Relaxed structures from a DFT study of the reaction Ta(NMe2)5 → Ta(NMe2)4* + NMe2* (dissociative adsorption) on bare amorphous InGaZnO4

They can include metastable forms and reference structures, such as a clean host or a free molecule. Learned potentials proposed many of the starting structures, and made any amorphous part.

A slab (Ga12H6In12O51Zn12), relaxed in r2SCAN+rVV10 with the first 49 atoms held:
93
Lattice="10.829 0 0 0.3179 10.7511 0 0 0 30" pbc="T T F"
H 6.159 1.301 6.038
H 9.985 6.903 6
O 6.706 1.677 6.732
H 1.831 8.44 6.737
O 10.09 6.826 6.95
O 8.868 9.608 7.05
H 6.772 5.285 7.134
O 2.513 8.651 7.381
H 3.297 10.146 7.561
Zn 3.717 7.121 7.902
Zn 6.086 3.032 8.03
O 6.423 4.947 7.963
O 2.601 5.678 8.016
In 7.698 0.346 8.124
Zn 0.766 6.134 8.088
Ga 9.493 8.29 8.071
O 3.888 10.652 8.162
O 5.386 7.717 8.442
O 4.489 2.702 9.114
O 0.259 7.92 9.051
O 1.716 3.176 9.243
Zn 1.709 9.127 9.236
Ga 4.83 9.322 9.173
O 7.258 2.042 9.269
In 2.622 1.39 9.402
H 9.552 5.044 9.396
O 10.501 5.272 9.447
O 6.345 10.305 9.376
O 8.415 7.617 9.45
In 3.377 4.463 9.578
In 6.727 6.307 9.645
O 9.246 10.389 9.787
O 0.994 0.127 9.881
O 3.435 8.629 10.243
In 5.629 1.426 10.6
O 8.09 4.944 10.619
O 4.987 5.459 10.582
Ga 10.218 0.599 10.681
O 9.913 2.411 10.734
Zn 8.079 2.971 10.749
In 10.23 7.105 10.838
In 7.68 9.351 10.783
In 0.573 3.853 10.89
O 3.678 0.929 11.12
O 2.184 5.177 11.183
Zn 4.381 7.154 11.381
O 6.287 7.765 11.385
O 6.467 2.804 11.964
Zn 2.419 8.977 11.968
O 6.562 0.066 12.006
O 0.614 8.41 11.985
O 10.431 5.525 12.19
O 8.836 8.293 12.177
Zn 5.691 4.553 12.29
O 1.505 2.471 12.414
Ga 8.695 5.002 12.422
O 9.991 0.29 12.534
Ga 2.92 1.267 12.793
O 3.229 7.311 12.914
Ga 7.111 7.515 13.12
Ga 10.217 9.247 13.07
In 2.364 5.39 13.227
O 7.148 5.663 13.158
O 9.022 3.419 13.302
O 2.86 10.265 13.287
In 10.664 2.052 13.632
O 4.258 4.572 13.601
In 6.38 1.177 13.673
O 4.342 1.689 13.897
O 5.775 8.385 14.241
Zn 3.887 8.469 14.356
O 8.342 7.831 14.551
O 1.205 4.709 14.807
O 6.531 2.894 14.926
Ga 4.69 3.293 14.853
O 10.67 9.585 14.865
O 1.366 1.504 15.022
Ga 8.269 3.387 15.03
Zn 1.887 10.416 15.01
O 7.448 10.626 15.226
Zn 9.001 0.11 15.415
O 9.376 1.939 15.372
Ga 7.019 8.873 15.534
O 2.505 8.736 15.661
O 8.848 4.951 15.824
Zn 0.82 8.042 15.82
Ga 8.58 6.805 16.09
In 1.948 3.083 16.239
Ga 10.739 5.04 16.16
O 3.897 3.332 16.437
O 10.436 6.847 16.47
O 7.397 7.846 16.99
O 0.475 3.853 17.353

A slab (C10Ga12H36In12N5O51TaZn12), relaxed in r2SCAN+rVV10 with the first 49 atoms held:
139
Lattice="10.829 0 0 0.3179 10.7511 0 0 0 30" pbc="T T F"
H 6.159 1.301 6.038
H 9.985 6.903 6
O 6.706 1.677 6.732
H 1.831 8.44 6.737
O 10.09 6.826 6.95
O 8.868 9.608 7.05
H 6.772 5.285 7.134
O 2.513 8.651 7.381
H 3.297 10.146 7.561
Zn 3.717 7.121 7.902
Zn 6.086 3.032 8.03
O 6.423 4.947 7.963
O 2.601 5.678 8.016
In 7.698 0.346 8.124
Zn 0.766 6.134 8.088
Ga 9.493 8.29 8.071
O 3.888 10.652 8.162
O 5.386 7.717 8.442
O 4.489 2.702 9.114
O 0.259 7.92 9.051
O 1.716 3.176 9.243
Zn 1.709 9.127 9.236
Ga 4.83 9.322 9.173
O 7.258 2.042 9.269
In 2.622 1.39 9.402
H 9.552 5.044 9.396
O 10.501 5.272 9.447
O 6.345 10.305 9.376
O 8.415 7.617 9.45
In 3.377 4.463 9.578
In 6.727 6.307 9.645
O 9.246 10.389 9.787
O 0.994 0.127 9.881
O 3.435 8.629 10.243
In 5.629 1.426 10.6
O 8.09 4.944 10.619
O 4.987 5.459 10.582
Ga 10.218 0.599 10.681
O 9.913 2.411 10.734
Zn 8.079 2.971 10.749
In 10.23 7.105 10.838
In 7.68 9.351 10.783
In 0.573 3.853 10.89
O 3.678 0.929 11.12
O 2.184 5.177 11.183
Zn 4.381 7.154 11.381
O 6.287 7.765 11.385
O 6.467 2.804 11.964
Zn 2.419 8.977 11.968
O 0.565 8.488 11.927
O 6.6 0.101 11.957
O 10.423 5.547 12.199
Zn 5.712 4.573 12.295
O 1.52 2.469 12.421
Ga 8.69 5.004 12.429
O 8.765 8.316 12.358
O 9.998 0.341 12.524
Ga 2.95 1.278 12.806
O 3.202 7.29 12.9
Ga 10.209 9.33 13.08
In 2.393 5.338 13.225
O 7.16 5.699 13.168
Ga 7.101 7.55 13.163
O 9.03 3.44 13.334
O 2.875 10.265 13.271
In 6.507 1.242 13.614
O 4.297 4.574 13.634
In 10.684 2.048 13.667
O 4.41 1.68 13.881
O 5.777 8.599 14.048
Zn 3.908 8.563 14.233
O 1.237 4.521 14.751
O 10.713 9.553 14.838
Ga 4.744 3.267 14.857
O 8.016 7.751 14.926
O 1.438 1.468 15.013
O 6.579 2.915 14.958
Zn 1.855 10.377 14.977
O 7.679 10.702 15.027
Ga 8.324 3.372 15.083
O 9.456 1.956 15.41
Ga 6.871 9.135 15.456
O 2.596 8.722 15.611
Zn 0.913 8.013 15.652
Zn 9.107 0.104 15.909
O 8.891 4.902 15.964
Ga 10.814 4.9 16.117
In 2.036 2.999 16.244
Ga 8.767 6.782 16.245
O 10.632 6.721 16.263
O 3.987 3.264 16.471
H 4.745 7.548 16.476
H 5.044 0.303 16.693
H 4.116 9.787 16.66
N 6.063 9.094 17.182
C 5.012 10.144 17.178
H 6.968 1.153 17.33
C 5.387 7.78 17.335
O 0.61 3.826 17.394
H 0.896 9.963 17.373
H 6.119 6.984 17.457
O 8.332 7.694 17.749
H 10.698 8.51 17.659
N 9.668 10.358 17.823
C 10.883 9.543 17.951
H 10.67 1.257 18.121
H 4.748 7.792 18.217
H 4.722 10.4 18.199
C 6.655 1.398 18.348
H 5.596 1.68 18.313
H 8.987 1.659 18.319
C 9.712 0.876 18.496
H 7.197 2.298 18.668
Ta 7.863 9.16 18.892
H 0.386 9.519 18.994
H 10.035 6.942 19.197
N 6.886 0.294 19.267
H 9.811 0.718 19.579
N 6.437 8.38 20.102
H 4.979 9.893 20.127
C 10.085 7.415 20.174
H 4.326 8.249 20.193
N 9.245 8.599 20.225
H 5.808 6.374 20.276
H 7.557 6.604 20.299
H 0.302 7.664 20.393
C 5.153 8.895 20.521
C 6.572 0.758 20.612
H 5.588 1.248 20.636
C 6.613 7.037 20.627
H 7.309 1.503 20.947
H 9.768 6.681 20.93
H 6.873 10.692 21.329
H 5.09 8.945 21.62
C 9.284 9.169 21.56
H 8.809 10.146 21.596
H 6.585 7.025 21.726
H 10.324 9.299 21.888
H 8.787 8.512 22.29

A slab (C10Ga12H36In12N5O51TaZn12), relaxed in r2SCAN+rVV10 with the first 49 atoms held:
139
Lattice="10.829 0 0 0.3179 10.7511 0 0 0 30" pbc="T T F"
H 6.159 1.301 6.038
H 9.985 6.903 6
O 6.706 1.677 6.732
H 1.832 8.44 6.737
O 10.09 6.826 6.95
O 8.868 9.608 7.05
H 6.772 5.285 7.134
O 2.513 8.651 7.381
H 3.297 10.146 7.561
Zn 3.717 7.121 7.902
Zn 6.086 3.032 8.03
O 6.423 4.947 7.963
O 2.601 5.678 8.016
In 7.698 0.346 8.124
Zn 0.766 6.134 8.088
Ga 9.493 8.29 8.071
O 3.888 10.652 8.162
O 5.386 7.717 8.442
O 4.489 2.702 9.114
O 0.259 7.92 9.051
O 1.716 3.176 9.243
Zn 1.709 9.127 9.236
Ga 4.83 9.322 9.173
O 7.258 2.042 9.269
In 2.622 1.39 9.402
H 9.552 5.044 9.396
O 10.501 5.272 9.447
O 8.415 7.617 9.45
O 6.345 10.305 9.376
In 3.377 4.463 9.578
In 6.727 6.307 9.645
O 9.246 10.39 9.787
O 0.994 0.127 9.881
O 3.435 8.628 10.243
In 5.629 1.426 10.6
O 8.09 4.944 10.619
O 4.987 5.459 10.582
Ga 10.218 0.599 10.681
O 9.913 2.411 10.734
Zn 8.079 2.971 10.749
In 10.23 7.105 10.838
In 7.68 9.351 10.783
In 0.573 3.853 10.89
O 3.678 0.929 11.12
O 2.184 5.177 11.183
Zn 4.381 7.154 11.381
O 6.286 7.765 11.385
O 6.467 2.804 11.964
Zn 2.419 8.978 11.968
O 0.573 8.47 11.925
O 6.581 0.088 11.969
O 10.427 5.548 12.204
Zn 5.712 4.574 12.291
O 1.525 2.493 12.425
Ga 8.694 5.011 12.427
O 8.757 8.312 12.367
O 9.999 0.322 12.531
Ga 2.931 1.273 12.797
O 3.198 7.312 12.898
Ga 10.221 9.298 13.062
O 9.002 3.378 13.231
In 2.39 5.375 13.218
O 7.165 5.698 13.176
Ga 7.087 7.548 13.183
O 2.829 10.276 13.289
In 6.413 1.251 13.606
In 10.684 2.06 13.628
O 4.294 4.602 13.622
O 4.354 1.71 13.895
O 5.703 8.521 14.086
Zn 3.828 8.505 14.326
O 1.255 4.688 14.8
O 10.663 9.561 14.846
O 6.547 2.93 14.936
Ga 4.709 3.305 14.863
O 1.389 1.508 15.034
Ga 8.3 3.364 14.98
O 8.037 7.798 14.959
Zn 1.863 10.417 15.023
O 7.514 10.71 15.061
O 9.425 1.954 15.369
Zn 9.036 0.117 15.508
Ga 6.774 9.101 15.478
O 8.951 4.925 15.661
O 2.472 8.73 15.658
Zn 0.775 8.049 15.83
Ga 10.783 5.039 16.117
In 1.977 3.079 16.246
Ga 8.538 6.683 16.294
O 3.931 3.346 16.462
O 10.425 6.831 16.506
H 5.757 6.211 16.757
H 6.596 4.667 17.046
O 6.284 8.791 17.144
H 4.263 7.659 17.343
H 9.903 10.225 17.289
O 0.525 3.896 17.366
C 6.334 5.639 17.485
H 7.916 0.135 17.678
N 7.539 6.398 17.907
C 9.129 10.414 18.097
H 8.673 4.595 18.178
H 5.09 1.156 18.266
H 5.688 5.444 18.345
C 3.853 7.651 18.348
H 3.036 8.391 18.374
H 4.555 10.356 18.409
H 3.395 6.667 18.538
H 10.737 8.319 18.533
H 9.315 0.408 18.731
C 8.362 5.486 18.736
N 8.817 9.19 18.765
C 4.839 0.332 18.953
Ta 6.809 8.562 18.984
H 9.255 5.994 19.093
N 4.868 7.966 19.331
C 10.03 8.631 19.321
N 6.359 10.462 19.484
H 7.011 1.578 19.637
H 7.787 5.146 19.596
H 4.23 0.759 19.761
H 9.811 7.756 19.928
H 10.561 9.361 19.953
C 6.806 0.678 20.237
H 7.758 0.264 20.562
C 4.232 8.129 20.623
H 3.459 8.911 20.569
H 6.061 5.993 20.654
N 7.279 7.701 20.791
H 3.727 7.208 20.952
H 6.255 1.009 21.129
C 6.738 6.482 21.353
H 4.955 8.425 21.38
H 8.557 9.257 21.42
H 7.534 5.775 21.631
C 8.079 8.36 21.807
H 8.868 7.698 22.195
H 6.174 6.691 22.275
H 7.456 8.652 22.666

A slab (C10Ga12H36In12N5O51TaZn12), relaxed in r2SCAN+rVV10 with the first 49 atoms held:
139
Lattice="10.829 0 0 0.3179 10.7511 0 0 0 30" pbc="T T F"
H 6.159 1.301 6.038
H 9.985 6.903 6
O 6.706 1.677 6.732
H 1.831 8.44 6.737
O 10.09 6.826 6.95
O 8.868 9.608 7.05
H 6.772 5.285 7.134
O 2.513 8.651 7.381
H 3.297 10.146 7.561
Zn 3.717 7.121 7.902
Zn 6.086 3.032 8.03
O 6.423 4.947 7.963
O 2.601 5.678 8.016
In 7.698 0.346 8.124
Zn 0.766 6.134 8.088
Ga 9.493 8.29 8.071
O 3.888 10.652 8.162
O 5.386 7.717 8.442
O 4.489 2.702 9.114
O 0.259 7.92 9.051
O 1.716 3.176 9.243
Zn 1.709 9.127 9.236
Ga 4.83 9.322 9.173
O 7.258 2.042 9.269
In 2.622 1.39 9.402
H 9.552 5.044 9.396
O 10.501 5.272 9.447
O 6.345 10.305 9.376
O 8.415 7.617 9.45
In 3.377 4.463 9.578
In 6.727 6.307 9.645
O 9.246 10.389 9.787
O 0.994 0.127 9.881
O 3.435 8.629 10.243
In 5.629 1.426 10.6
O 8.09 4.944 10.619
O 4.987 5.459 10.582
Ga 10.218 0.599 10.681
O 9.913 2.411 10.734
Zn 8.079 2.971 10.749
In 10.23 7.105 10.838
In 7.68 9.351 10.783
In 0.573 3.853 10.89
O 3.678 0.929 11.12
O 2.184 5.177 11.183
Zn 4.381 7.154 11.381
O 6.287 7.765 11.385
O 6.467 2.804 11.964
Zn 2.419 8.977 11.968
O 6.586 0.092 11.948
O 0.568 8.476 11.931
O 10.415 5.543 12.203
Zn 5.703 4.571 12.305
O 1.536 2.472 12.404
Ga 8.681 5.005 12.43
O 8.757 8.32 12.376
O 10.002 0.325 12.515
Ga 2.954 1.258 12.816
O 3.244 7.303 12.927
Ga 10.217 9.319 13.094
In 2.412 5.361 13.223
O 7.153 5.706 13.182
Ga 7.101 7.555 13.173
O 8.981 3.384 13.252
O 2.903 10.238 13.286
In 6.555 1.282 13.574
In 10.688 2.037 13.613
O 4.286 4.522 13.639
O 4.444 1.627 13.861
O 5.809 8.607 14.129
Zn 3.911 8.572 14.298
O 1.267 4.642 14.795
O 10.765 9.57 14.83
O 7.534 0.007 14.893
O 1.481 1.468 14.939
Ga 4.719 3.191 14.851
O 6.582 2.929 14.968
Ga 8.343 3.359 15.03
O 8.088 7.758 14.964
Zn 1.882 10.366 14.998
O 9.555 2.033 15.396
Ga 7.032 9.239 15.378
H 4.145 6.397 15.696
O 2.568 8.702 15.675
O 8.954 4.913 15.793
Zn 0.822 8.072 15.794
Zn 9.223 0.186 15.915
H 5.882 6.423 16.02
Ga 10.831 5.017 16.134
In 1.951 2.992 16.225
Ga 8.626 6.697 16.315
C 4.916 6.116 16.429
O 3.924 3.144 16.452
H 4.884 5.028 16.536
O 10.512 6.814 16.486
H 4.546 0.021 17.039
O 6.612 9.207 17.138
O 0.622 3.923 17.409
H 2.554 6.819 17.495
H 3.145 10.663 17.468
H 0.847 9.592 17.592
N 4.644 6.731 17.714
N 9.703 10.342 17.713
H 6.813 4.861 17.874
C 4.165 10.737 17.872
N 7.761 6.761 18.058
C 3.306 6.426 18.192
C 11.031 10.197 18.247
H 7.562 0.466 18.278
H 3.168 5.343 18.276
H 0.419 0.404 18.413
H 3.927 0.935 18.417
Ta 5.768 8.157 18.405
H 8.472 4.785 18.499
C 7.542 5.365 18.509
C 8.59 0.376 18.637
H 8.982 8.401 18.636
H 8.988 1.395 18.802
N 4.446 9.612 18.755
H 9.732 6.815 18.91
C 8.788 7.369 18.953
H 3.127 6.878 19.17
H 11.015 9.683 19.227
H 7.163 5.371 19.534
H 2.505 9.505 19.581
H 8.878 10.645 19.632
C 3.546 9.656 19.895
H 8.426 7.345 19.982
N 6.063 7.916 20.358
H 3.596 10.635 20.39
H 5.13 6.039 20.535
H 6.944 9.812 20.542
H 3.798 8.883 20.621
C 5.626 6.787 21.155
C 6.659 8.961 21.164
H 6.472 6.301 21.661
H 7.559 8.61 21.687
H 4.922 7.108 21.936
H 5.95 9.318 21.924

A slab (C10Ga12H36In12N5O51TaZn12), relaxed in r2SCAN+rVV10 with the first 49 atoms held:
139
Lattice="10.829 0 0 0.3179 10.7511 0 0 0 30" pbc="T T F"
H 6.159 1.301 6.038
H 9.985 6.903 6
O 6.706 1.677 6.732
H 1.831 8.44 6.737
O 10.09 6.826 6.95
O 8.868 9.608 7.05
H 6.772 5.285 7.134
O 2.513 8.651 7.381
H 3.297 10.146 7.561
Zn 3.717 7.121 7.902
Zn 6.086 3.032 8.03
O 6.423 4.947 7.963
O 2.601 5.678 8.016
In 7.698 0.346 8.124
Zn 0.766 6.134 8.088
Ga 9.493 8.29 8.071
O 3.888 10.652 8.162
O 5.386 7.717 8.442
O 4.489 2.702 9.114
O 0.259 7.92 9.051
O 1.716 3.176 9.243
Zn 1.709 9.127 9.236
Ga 4.83 9.322 9.173
O 7.258 2.042 9.269
In 2.622 1.39 9.402
H 9.552 5.044 9.396
O 10.501 5.272 9.447
O 6.345 10.305 9.376
O 8.415 7.617 9.45
In 3.377 4.463 9.578
In 6.727 6.307 9.645
O 9.246 10.389 9.787
O 0.994 0.127 9.881
O 3.435 8.629 10.243
In 5.629 1.426 10.6
O 8.09 4.944 10.619
O 4.987 5.459 10.582
Ga 10.218 0.599 10.681
O 9.913 2.411 10.734
Zn 8.079 2.971 10.749
In 10.23 7.105 10.838
In 7.68 9.351 10.783
In 0.573 3.853 10.89
O 3.678 0.929 11.12
O 2.184 5.177 11.183
Zn 4.381 7.154 11.381
O 6.287 7.765 11.385
O 6.467 2.804 11.964
Zn 2.419 8.977 11.968
O 6.585 0.091 11.948
O 0.568 8.475 11.932
O 10.415 5.544 12.204
Zn 5.703 4.57 12.304
O 1.536 2.472 12.403
Ga 8.681 5.006 12.429
O 8.756 8.321 12.377
O 10.002 0.324 12.515
Ga 2.954 1.257 12.816
O 3.245 7.301 12.928
Ga 10.218 9.319 13.095
In 2.409 5.36 13.223
O 7.153 5.707 13.182
Ga 7.102 7.556 13.173
O 8.981 3.386 13.251
O 2.905 10.236 13.286
In 6.553 1.281 13.575
In 10.689 2.038 13.612
O 4.282 4.517 13.633
O 4.443 1.625 13.864
O 5.813 8.605 14.134
Zn 3.914 8.567 14.301
O 1.266 4.637 14.792
O 10.766 9.568 14.831
O 7.535 0.008 14.894
O 1.481 1.465 14.938
Ga 4.717 3.191 14.851
O 6.58 2.929 14.967
Ga 8.341 3.361 15.028
O 8.093 7.759 14.966
Zn 1.886 10.364 14.997
O 9.556 2.036 15.393
Ga 7.037 9.239 15.383
H 4.244 6.311 15.642
O 2.571 8.698 15.674
O 8.954 4.913 15.794
Zn 0.825 8.069 15.79
Zn 9.227 0.189 15.911
H 5.967 6.447 15.995
Ga 10.831 5.011 16.134
In 1.951 2.988 16.225
Ga 8.635 6.697 16.316
C 5.016 6.084 16.392
O 3.922 3.152 16.451
H 5.052 4.998 16.507
O 10.519 6.81 16.486
H 4.849 10.745 17.032
O 6.623 9.204 17.144
O 0.619 3.916 17.409
H 2.605 6.708 17.374
H 3.131 10.636 17.461
H 0.843 9.608 17.601
N 4.687 6.694 17.666
N 9.703 10.364 17.715
H 6.862 4.853 17.914
C 4.151 10.703 17.866
C 3.344 6.355 18.106
N 7.782 6.77 18.064
H 3.239 5.269 18.208
H 7.562 0.5 18.261
C 11.026 10.213 18.256
H 0.417 0.418 18.427
H 3.915 0.895 18.422
Ta 5.774 8.132 18.391
H 8.529 4.811 18.522
C 7.59 5.377 18.535
C 8.587 0.403 18.631
H 8.984 8.436 18.61
N 4.428 9.567 18.735
H 8.99 1.419 18.799
H 9.753 6.863 18.912
C 8.803 7.407 18.946
H 3.117 6.822 19.066
H 11.004 9.695 19.234
H 2.482 9.449 19.542
H 7.223 5.39 19.563
H 8.86 10.673 19.626
C 3.519 9.592 19.868
H 8.441 7.397 19.976
N 6.05 7.885 20.346
H 3.566 10.56 20.384
H 5.128 6.001 20.506
H 6.93 9.781 20.539
H 3.763 8.805 20.581
C 5.602 6.756 21.136
C 6.623 8.937 21.16
H 6.439 6.278 21.665
H 7.504 8.59 21.716
H 4.875 7.074 21.897
H 5.89 9.305 21.891

A slab (C10Ga12H36In12N5O51TaZn12), relaxed in r2SCAN+rVV10 with the first 49 atoms held:
139
Lattice="10.829 0 0 0.3179 10.7511 0 0 0 30" pbc="T T F"
H 6.159 1.301 6.038
H 9.985 6.903 6
O 6.706 1.677 6.732
H 1.831 8.44 6.737
O 10.09 6.826 6.95
O 8.868 9.608 7.05
H 6.772 5.285 7.134
O 2.513 8.651 7.381
H 3.297 10.146 7.561
Zn 3.717 7.121 7.902
Zn 6.086 3.032 8.03
O 6.423 4.947 7.963
O 2.601 5.678 8.016
In 7.698 0.346 8.124
Zn 0.766 6.134 8.088
Ga 9.493 8.29 8.071
O 3.888 10.652 8.162
O 5.386 7.717 8.442
O 4.489 2.702 9.114
O 0.259 7.92 9.051
O 1.716 3.176 9.243
Zn 1.709 9.127 9.236
Ga 4.83 9.322 9.173
O 7.258 2.042 9.269
In 2.622 1.39 9.402
H 9.552 5.044 9.396
O 10.501 5.272 9.447
O 6.345 10.305 9.376
O 8.415 7.617 9.45
In 3.377 4.463 9.578
In 6.727 6.307 9.645
O 9.246 10.389 9.787
O 0.994 0.127 9.881
O 3.435 8.629 10.243
In 5.629 1.426 10.6
O 8.09 4.944 10.619
O 4.987 5.459 10.582
Ga 10.218 0.599 10.681
O 9.913 2.411 10.734
Zn 8.079 2.971 10.749
In 10.23 7.105 10.838
In 7.68 9.351 10.783
In 0.573 3.853 10.89
O 3.678 0.929 11.12
O 2.184 5.177 11.183
Zn 4.381 7.154 11.381
O 6.287 7.765 11.385
O 6.467 2.804 11.964
Zn 2.419 8.977 11.968
O 0.564 8.474 11.945
O 6.587 0.09 11.954
O 10.418 5.551 12.204
Zn 5.711 4.571 12.307
O 1.534 2.466 12.378
Ga 8.682 5.02 12.423
O 8.751 8.326 12.392
O 9.999 0.323 12.516
Ga 2.945 1.26 12.811
O 3.234 7.301 12.923
Ga 10.215 9.321 13.105
O 8.98 3.398 13.23
In 2.42 5.353 13.219
O 7.159 5.715 13.186
Ga 7.101 7.563 13.182
O 2.89 10.242 13.281
In 6.531 1.262 13.589
In 10.69 2.052 13.593
O 4.303 4.549 13.655
O 4.43 1.641 13.856
O 5.792 8.587 14.13
Zn 3.903 8.582 14.28
O 1.268 4.564 14.749
O 1.486 1.476 14.91
Ga 4.715 3.2 14.853
O 10.734 9.573 14.858
O 6.576 2.922 14.961
Ga 8.336 3.356 15.001
O 8.053 7.767 15.002
Zn 1.867 10.385 14.999
O 7.76 10.742 14.975
O 9.539 2.022 15.347
Ga 6.948 9.211 15.442
Zn 0.89 8.053 15.733
O 2.595 8.745 15.668
O 8.953 4.891 15.795
Zn 9.171 0.178 15.906
Ga 10.844 4.966 16.08
H 5.525 6.785 16.133
In 1.961 2.955 16.238
H 5.906 5.066 16.303
H 4.215 5.617 16.334
Ga 8.694 6.689 16.285
O 10.58 6.778 16.342
O 3.926 3.151 16.452
C 5.233 5.861 16.654
O 6.446 9.063 17.177
O 0.626 3.914 17.394
N 9.37 0.051 17.802
H 0.662 9.729 17.792
H 3.268 10.255 17.892
H 0.574 0.729 17.993
H 2.113 8.095 17.97
H 7.757 1.358 18.125
N 5.312 6.026 18.096
N 8.116 6.851 18.124
H 9.347 2.161 18.203
H 7.547 4.798 18.214
C 11.047 10.627 18.239
C 8.8 1.23 18.437
H 9.137 8.713 18.404
Ta 5.93 7.834 18.471
H 5.455 3.987 18.596
H 2.965 6.674 18.586
H 3.83 4.643 18.674
H 9.21 5.112 18.735
C 8.186 5.505 18.741
H 10.14 7.266 18.683
C 2.806 7.738 18.743
N 4.049 8.467 18.68
C 9.14 7.691 18.803
C 3.826 9.901 18.772
H 4.77 10.449 18.803
C 4.882 4.881 18.866
H 11.114 10.502 19.335
H 8.809 1.127 19.536
H 7.77 9.947 19.643
H 2.306 7.877 19.714
H 3.244 10.16 19.667
H 7.854 5.565 19.784
H 5.016 5.078 19.932
H 8.91 7.724 19.87
N 6.49 8.398 20.274
C 7.26 9.601 20.543
H 6.605 10.406 20.903
H 5.089 7.1 21.16
H 8.021 9.42 21.314
C 5.71 7.963 21.415
H 5.042 8.761 21.767
H 6.363 7.666 22.245

A slab (C10Ga12H36In12N5O51TaZn12), relaxed in r2SCAN+rVV10 with the first 49 atoms held:
139
Lattice="10.829 0 0 0.3179 10.7511 0 0 0 30" pbc="T T F"
H 6.159 1.301 6.038
H 9.985 6.903 6
O 6.706 1.677 6.732
H 1.832 8.44 6.737
O 10.09 6.826 6.95
O 8.868 9.608 7.05
H 6.772 5.285 7.134
O 2.513 8.651 7.381
H 3.297 10.146 7.561
Zn 3.717 7.121 7.902
Zn 6.086 3.032 8.03
O 6.423 4.947 7.963
O 2.601 5.678 8.016
In 7.698 0.346 8.124
Zn 0.766 6.134 8.088
Ga 9.493 8.29 8.071
O 3.888 10.652 8.162
O 5.386 7.717 8.442
O 4.489 2.702 9.114
O 0.259 7.92 9.051
O 1.716 3.176 9.243
Zn 1.709 9.127 9.236
Ga 4.83 9.322 9.173
O 7.258 2.042 9.269
In 2.622 1.39 9.402
H 9.552 5.044 9.396
O 10.501 5.272 9.447
O 8.415 7.617 9.45
O 6.345 10.305 9.376
In 3.377 4.463 9.578
In 6.727 6.307 9.645
O 9.246 10.39 9.787
O 0.994 0.127 9.881
O 3.435 8.628 10.243
In 5.629 1.426 10.6
O 8.09 4.944 10.619
O 4.987 5.459 10.582
Ga 10.218 0.599 10.681
O 9.913 2.411 10.734
Zn 8.079 2.971 10.749
In 10.23 7.105 10.838
In 7.68 9.351 10.783
In 0.573 3.853 10.89
O 3.678 0.929 11.12
O 2.184 5.177 11.183
Zn 4.381 7.154 11.381
O 6.286 7.765 11.385
O 6.467 2.804 11.964
Zn 2.419 8.978 11.968
O 0.566 8.492 11.883
O 6.583 0.08 11.983
O 10.423 5.548 12.201
Zn 5.714 4.567 12.296
O 1.514 2.465 12.386
Ga 8.691 5.014 12.429
O 8.734 8.302 12.379
O 9.949 0.318 12.491
Ga 2.942 1.276 12.809
O 3.234 7.341 12.924
Ga 10.208 9.295 13.046
O 8.998 3.368 13.211
In 2.424 5.415 13.209
O 7.158 5.701 13.181
Ga 7.057 7.551 13.194
O 2.857 10.265 13.278
In 6.517 1.24 13.626
In 10.658 2.006 13.589
O 4.301 4.574 13.638
O 4.422 1.664 13.864
O 5.681 8.527 14.177
Zn 3.753 8.572 14.393
Ga 4.736 3.237 14.838
O 1.321 4.748 14.8
O 10.678 9.637 14.752
O 1.452 1.535 14.928
O 6.596 2.94 14.94
Zn 1.784 10.411 14.937
Ga 8.366 3.365 14.982
O 8.006 7.754 14.993
O 7.603 10.731 15.159
O 9.46 1.946 15.362
Ga 6.84 9.13 15.481
O 9.075 4.936 15.61
Zn 9.131 0.105 15.84
O 2.416 8.824 15.769
Ga 10.905 5.205 16.116
In 1.958 3.093 16.169
Ga 8.563 6.614 16.279
O 3.939 3.219 16.438
H 3.963 5.549 16.368
Zn 0.538 8.585 16.355
O 10.406 6.929 16.586
H 3.768 7.325 16.613
H 6.243 4.831 16.942
C 3.68 6.337 17.072
H 0.866 0.734 17.232
O 6.521 8.777 17.247
H 2.615 6.204 17.309
O 0.646 4.044 17.372
N 10.432 10.105 17.437
H 3.651 10.592 17.405
H 7.76 4.099 17.526
C 6.984 4.841 17.742
N 7.576 6.19 17.925
C 0.134 0.424 17.981
H 5.312 10.727 18.015
H 8.893 8.858 18.141
H 10.382 1.313 18.256
N 4.466 6.272 18.295
H 2.171 8.945 18.336
C 4.297 10.444 18.284
C 9.585 9.615 18.515
H 4.221 4.206 18.568
Ta 5.723 7.74 18.563
H 6.491 4.525 18.663
H 9.317 5.215 18.709
N 4.227 9.056 18.718
H 0.683 0.085 18.869
C 8.613 6.014 18.975
H 8.98 10.419 18.962
H 3.629 0.371 19.074
C 4.105 5.14 19.13
H 9.191 6.924 19.114
C 2.88 8.743 19.152
H 10.187 9.17 19.324
H 3.051 5.215 19.431
H 2.784 7.695 19.433
H 8.132 5.747 19.921
H 4.728 5.102 20.026
H 2.585 9.361 20.011
H 8.352 8.449 20.297
N 6.375 7.754 20.434
H 4.394 7.239 20.981
C 7.569 8.307 21.035
C 5.307 7.646 21.42
H 7.359 9.28 21.5
H 7.956 7.641 21.817
H 5.061 8.627 21.849
H 5.61 6.974 22.233
